Relaxed structures from a DFT study of SiH3Br adsorbed on Si-terminated tetragonal WSi2(112)

They can include metastable forms and reference structures, such as a clean host or a free molecule. Learned potentials proposed many of the starting structures, and made any amorphous part.

A slab (BrH3Si61W24), relaxed in rev-vdW-DF2 with the first 48 atoms held:
89
Lattice="12.8777 0 0 -3.2607 9.6582 0 0 0 25" pbc="T T F"
Si 3.079 3.092 6
Si 9.518 3.092 6
Si -0.154 6.311 6
Si 6.285 6.311 6
Si 3.051 9.531 6
Si 9.49 9.531 6
Si 5.51 2.3 6.67
Si 11.949 2.3 6.67
Si 2.276 5.519 6.67
Si 8.715 5.519 6.67
Si -0.957 8.739 6.67
Si 5.482 8.739 6.67
W 1.479 1.485 7.322
W 7.918 1.485 7.322
W 4.685 4.705 7.322
W 11.124 4.705 7.322
W 1.451 7.924 7.322
W 7.89 7.924 7.322
Si 3.887 0.671 7.973
Si 10.326 0.671 7.973
Si 0.654 3.89 7.973
Si 7.093 3.89 7.973
Si 3.86 7.109 7.973
Si 10.299 7.109 7.973
Si 3.085 3.098 8.643
Si 9.524 3.098 8.643
Si -0.148 6.317 8.643
Si 6.29 6.317 8.643
Si 3.057 9.537 8.643
Si 9.496 9.537 8.643
W 5.493 2.283 9.294
W 11.932 2.283 9.294
W 2.26 5.503 9.294
W 8.699 5.503 9.294
W -0.973 8.722 9.294
W 5.465 8.722 9.294
Si 1.462 1.468 9.946
Si 7.901 1.468 9.946
Si 4.668 4.688 9.946
Si 11.107 4.688 9.946
Si 1.435 7.907 9.946
Si 7.874 7.907 9.946
Si 3.893 0.676 10.616
Si 10.332 0.676 10.616
Si 0.66 3.896 10.616
Si 7.099 3.896 10.616
Si 3.866 7.115 10.616
Si 10.304 7.115 10.616
W 3.076 3.09 11.27
W 9.516 3.089 11.274
W -0.156 6.309 11.269
W 6.281 6.312 11.278
W 3.049 9.53 11.27
W 9.486 9.529 11.271
Si 5.507 2.293 11.88
Si 11.947 2.296 11.884
Si 2.273 5.515 11.883
Si 8.721 5.51 11.855
Si -0.956 8.736 11.88
Si 5.477 8.736 11.883
Si 1.449 1.469 12.769
Si 7.888 1.471 12.766
Si 4.653 4.688 12.761
Si 11.098 4.687 12.772
Si 1.423 7.908 12.768
Si 7.859 7.92 12.75
W 3.919 0.7 13.178
W 10.359 0.699 13.179
W 0.687 3.92 13.177
W 7.125 3.918 13.172
W 3.891 7.139 13.18
W 10.331 7.141 13.174
Si 3.047 3.099 13.885
Si 9.483 3.099 13.893
Si -0.185 6.319 13.881
Si 6.238 6.314 13.894
Si 3.02 9.54 13.885
Si 9.458 9.536 13.888
Si 8.623 5.723 14.33
Si 5.453 2.472 14.387
Si 11.897 2.458 14.397
Si 2.221 5.679 14.399
Si -1.015 8.906 14.391
Si 5.422 8.909 14.392
H -1.433 4.949 16.403
H -1.968 7.238 17.155
Br 8.585 5.272 17.429
Si 10.786 5.786 17.442
H -1.601 5.454 18.806

A slab (BrH3Si61W24), relaxed in rev-vdW-DF2 with the first 48 atoms held:
89
Lattice="12.8777 0 0 -3.2607 9.6582 0 0 0 25" pbc="T T F"
Si 3.079 3.092 6
Si 9.518 3.092 6
Si -0.154 6.311 6
Si 6.285 6.311 6
Si 3.051 9.531 6
Si 9.49 9.531 6
Si 5.51 2.3 6.67
Si 11.949 2.3 6.67
Si 2.276 5.519 6.67
Si 8.715 5.519 6.67
Si -0.957 8.739 6.67
Si 5.482 8.739 6.67
W 1.479 1.485 7.322
W 7.918 1.485 7.322
W 4.685 4.705 7.322
W 11.124 4.705 7.322
W 1.451 7.924 7.322
W 7.89 7.924 7.322
Si 3.887 0.671 7.973
Si 10.326 0.671 7.973
Si 0.654 3.89 7.973
Si 7.093 3.89 7.973
Si 3.86 7.109 7.973
Si 10.299 7.109 7.973
Si 3.085 3.098 8.643
Si 9.524 3.098 8.643
Si -0.148 6.317 8.643
Si 6.29 6.317 8.643
Si 3.057 9.537 8.643
Si 9.496 9.537 8.643
W 5.493 2.283 9.294
W 11.932 2.283 9.294
W 2.26 5.503 9.294
W 8.699 5.503 9.294
W -0.973 8.722 9.294
W 5.465 8.722 9.294
Si 1.462 1.468 9.946
Si 7.901 1.468 9.946
Si 4.668 4.688 9.946
Si 11.107 4.688 9.946
Si 1.435 7.907 9.946
Si 7.874 7.907 9.946
Si 3.893 0.676 10.616
Si 10.332 0.676 10.616
Si 0.66 3.896 10.616
Si 7.099 3.896 10.616
Si 3.866 7.115 10.616
Si 10.304 7.115 10.616
W 3.076 3.09 11.274
W 9.515 3.087 11.272
W -0.157 6.308 11.271
W 6.282 6.309 11.271
W 3.051 9.527 11.279
W 9.488 9.528 11.271
Si 5.499 2.307 11.856
Si 11.943 2.299 11.881
Si 2.271 5.517 11.883
Si 8.712 5.52 11.88
Si -0.965 8.738 11.88
Si 5.479 8.734 11.884
Si 7.916 1.453 12.743
Si 1.464 1.454 12.762
Si 4.669 4.676 12.765
Si 11.109 4.672 12.764
Si 1.436 7.891 12.755
Si 7.879 7.894 12.759
W 3.915 0.703 13.174
W 10.356 0.704 13.18
W 0.684 3.923 13.179
W 7.124 3.923 13.176
W 3.891 7.141 13.18
W 10.329 7.143 13.179
Si 3.087 3.044 13.894
Si 9.524 3.048 13.89
Si -0.145 6.268 13.888
Si 6.295 6.267 13.884
Si 3.055 9.472 13.897
Si 9.5 9.489 13.887
Si 5.751 2.178 14.329
Si -0.725 2.213 14.387
Si 2.482 5.427 14.392
Si 8.927 5.427 14.385
Si -0.741 8.647 14.382
Si 5.693 8.643 14.394
H 4.947 5.034 16.41
H 7.233 4.479 17.16
Br 5.252 2.164 17.413
Si 5.779 4.362 17.444
H 5.449 4.842 18.812

A slab (BrH3Si61W24), relaxed in rev-vdW-DF2 with the first 48 atoms held:
89
Lattice="12.8777 0 0 -3.2607 9.6582 0 0 0 25" pbc="T T F"
Si 3.079 3.092 6
Si 9.518 3.092 6
Si -0.154 6.311 6
Si 6.285 6.311 6
Si 3.051 9.531 6
Si 9.49 9.531 6
Si 5.51 2.3 6.67
Si 11.949 2.3 6.67
Si 2.276 5.519 6.67
Si 8.715 5.519 6.67
Si -0.957 8.739 6.67
Si 5.482 8.739 6.67
W 1.479 1.485 7.322
W 7.918 1.485 7.322
W 4.685 4.705 7.322
W 11.124 4.705 7.322
W 1.451 7.924 7.322
W 7.89 7.924 7.322
Si 3.887 0.671 7.973
Si 10.326 0.671 7.973
Si 0.654 3.89 7.973
Si 7.093 3.89 7.973
Si 3.86 7.109 7.973
Si 10.299 7.109 7.973
Si 3.085 3.098 8.643
Si 9.524 3.098 8.643
Si -0.148 6.317 8.643
Si 6.29 6.317 8.643
Si 3.057 9.537 8.643
Si 9.496 9.537 8.643
W 5.493 2.283 9.294
W 11.932 2.283 9.294
W 2.26 5.503 9.294
W 8.699 5.503 9.294
W -0.973 8.722 9.294
W 5.465 8.722 9.294
Si 1.462 1.468 9.946
Si 7.901 1.468 9.946
Si 4.668 4.688 9.946
Si 11.107 4.688 9.946
Si 1.435 7.907 9.946
Si 7.874 7.907 9.946
Si 3.893 0.676 10.616
Si 10.332 0.676 10.616
Si 0.66 3.896 10.616
Si 7.099 3.896 10.616
Si 3.866 7.115 10.616
Si 10.304 7.115 10.616
W 3.077 3.09 11.27
W 9.516 3.088 11.265
W -0.156 6.309 11.271
W 6.282 6.31 11.27
W 3.05 9.529 11.272
W 9.489 9.528 11.269
Si 5.504 2.299 11.882
Si 11.944 2.298 11.882
Si 2.272 5.518 11.882
Si 8.71 5.52 11.872
Si -0.962 8.738 11.882
Si 5.478 8.737 11.886
Si 1.464 1.455 12.765
Si 7.905 1.457 12.764
Si 4.669 4.677 12.763
Si 11.11 4.674 12.766
Si 1.437 7.895 12.764
Si 7.873 7.895 12.765
W 3.917 0.703 13.178
W 10.359 0.702 13.173
W 0.683 3.923 13.178
W 7.124 3.926 13.177
W 3.889 7.143 13.178
W 10.329 7.141 13.177
Si 3.087 3.056 13.885
Si 9.53 3.053 13.87
Si -0.146 6.273 13.887
Si 6.289 6.276 13.887
Si 3.062 9.494 13.888
Si 9.499 9.49 13.884
Si -0.737 2.217 14.391
Si 5.693 2.229 14.388
Si 2.46 5.447 14.389
Si 8.906 5.438 14.368
Si -0.765 8.66 14.39
Si 5.673 8.662 14.4
H 8.172 1.914 16.394
H 10.335 1.157 17.287
Si 9.158 2.038 17.503
Br 9.889 4.167 17.526
H 8.519 1.773 18.819

A slab (BrH3Si61W24), relaxed in rev-vdW-DF2 with the first 48 atoms held:
89
Lattice="12.8777 0 0 -3.2607 9.6582 0 0 0 25" pbc="T T F"
Si 3.079 3.092 6
Si 9.518 3.092 6
Si -0.154 6.311 6
Si 6.285 6.311 6
Si 3.051 9.531 6
Si 9.49 9.531 6
Si 5.51 2.3 6.67
Si 11.949 2.3 6.67
Si 2.276 5.519 6.67
Si 8.715 5.519 6.67
Si -0.957 8.739 6.67
Si 5.482 8.739 6.67
W 1.479 1.485 7.322
W 7.918 1.485 7.322
W 4.685 4.705 7.322
W 11.124 4.705 7.322
W 1.451 7.924 7.322
W 7.89 7.924 7.322
Si 3.887 0.671 7.973
Si 10.326 0.671 7.973
Si 0.654 3.89 7.973
Si 7.093 3.89 7.973
Si 3.86 7.109 7.973
Si 10.299 7.109 7.973
Si 3.085 3.098 8.643
Si 9.524 3.098 8.643
Si -0.148 6.317 8.643
Si 6.29 6.317 8.643
Si 3.057 9.537 8.643
Si 9.496 9.537 8.643
W 5.493 2.283 9.294
W 11.932 2.283 9.294
W 2.26 5.503 9.294
W 8.699 5.503 9.294
W -0.973 8.722 9.294
W 5.465 8.722 9.294
Si 1.462 1.468 9.946
Si 7.901 1.468 9.946
Si 4.668 4.688 9.946
Si 11.107 4.688 9.946
Si 1.435 7.907 9.946
Si 7.874 7.907 9.946
Si 3.893 0.676 10.616
Si 10.332 0.676 10.616
Si 0.66 3.896 10.616
Si 7.099 3.896 10.616
Si 3.866 7.115 10.616
Si 10.304 7.115 10.616
W 3.077 3.088 11.271
W 9.515 3.09 11.274
W -0.157 6.309 11.272
W 6.282 6.309 11.271
W 3.049 9.528 11.27
W 9.49 9.527 11.278
Si 5.505 2.298 11.883
Si 11.941 2.303 11.856
Si 2.272 5.52 11.881
Si 8.709 5.518 11.882
Si -0.96 8.735 11.884
Si 5.473 8.737 11.88
Si 1.475 1.454 12.75
Si 7.902 1.455 12.764
Si 4.671 4.675 12.761
Si 11.107 4.676 12.761
Si 1.438 7.893 12.765
Si 7.876 7.893 12.758
W 3.917 0.704 13.177
W 10.355 0.703 13.174
W 0.685 3.923 13.176
W 7.122 3.923 13.18
W 3.889 7.142 13.179
W 10.329 7.141 13.181
Si 9.524 3.047 13.893
Si 3.088 3.052 13.884
Si -0.146 6.268 13.889
Si 6.294 6.269 13.887
Si 3.061 9.491 13.886
Si 9.496 9.482 13.895
Si -0.721 2.203 14.332
Si 5.702 2.219 14.392
Si 2.476 5.435 14.389
Si 8.92 5.429 14.389
Si 5.694 8.648 14.383
Si -0.754 8.652 14.394
H 1.95 1.75 16.443
H 1.263 3.994 17.197
Br 11.949 1.878 17.455
Si 1.233 2.536 17.483
H 1.742 2.236 18.847

A slab (BrH3Si61W24), relaxed in rev-vdW-DF2 with the first 48 atoms held:
89
Lattice="12.8777 0 0 -3.2607 9.6582 0 0 0 25" pbc="T T F"
Si 3.079 3.092 6
Si 9.518 3.092 6
Si -0.154 6.311 6
Si 6.285 6.311 6
Si 3.051 9.531 6
Si 9.49 9.531 6
Si 5.51 2.3 6.67
Si 11.949 2.3 6.67
Si 2.276 5.519 6.67
Si 8.715 5.519 6.67
Si -0.957 8.739 6.67
Si 5.482 8.739 6.67
W 1.479 1.485 7.322
W 7.918 1.485 7.322
W 4.685 4.705 7.322
W 11.124 4.705 7.322
W 1.451 7.924 7.322
W 7.89 7.924 7.322
Si 3.887 0.671 7.973
Si 10.326 0.671 7.973
Si 0.654 3.89 7.973
Si 7.093 3.89 7.973
Si 3.86 7.109 7.973
Si 10.299 7.109 7.973
Si 3.085 3.098 8.643
Si 9.524 3.098 8.643
Si -0.148 6.317 8.643
Si 6.29 6.317 8.643
Si 3.057 9.537 8.643
Si 9.496 9.537 8.643
W 5.493 2.283 9.294
W 11.932 2.283 9.294
W 2.26 5.503 9.294
W 8.699 5.503 9.294
W -0.973 8.722 9.294
W 5.465 8.722 9.294
Si 1.462 1.468 9.946
Si 7.901 1.468 9.946
Si 4.668 4.688 9.946
Si 11.107 4.688 9.946
Si 1.435 7.907 9.946
Si 7.874 7.907 9.946
Si 3.893 0.676 10.616
Si 10.332 0.676 10.616
Si 0.66 3.896 10.616
Si 7.099 3.896 10.616
Si 3.866 7.115 10.616
Si 10.304 7.115 10.616
W 3.077 3.089 11.27
W 9.515 3.09 11.271
W -0.157 6.309 11.272
W 6.284 6.308 11.277
W 3.049 9.529 11.27
W 9.487 9.527 11.272
Si 5.504 2.299 11.884
Si 11.944 2.3 11.88
Si 2.268 5.518 11.879
Si 8.711 5.516 11.883
Si -0.961 8.737 11.884
Si 5.475 8.742 11.863
Si 1.464 1.454 12.763
Si 7.904 1.459 12.761
Si 4.671 4.673 12.757
Si 11.11 4.674 12.763
Si 1.436 7.894 12.765
Si 7.884 7.893 12.752
W 3.918 0.705 13.177
W 10.356 0.704 13.179
W 0.684 3.923 13.179
W 7.123 3.921 13.181
W 3.889 7.142 13.169
W 10.329 7.143 13.179
Si 3.088 3.049 13.886
Si 9.527 3.05 13.889
Si -0.145 6.272 13.89
Si 6.289 6.263 13.896
Si 3.062 9.489 13.881
Si 9.498 9.489 13.888
Si 5.689 8.641 14.348
Si -0.727 2.213 14.385
Si 5.71 2.209 14.395
Si 2.49 5.428 14.379
Si 8.919 5.432 14.388
Si -0.764 8.662 14.396
H 2.034 8.517 16.368
Br 4.879 8.548 17.498
H 2.647 6.46 17.573
Si 2.706 7.945 17.567
H 2.148 8.516 18.822
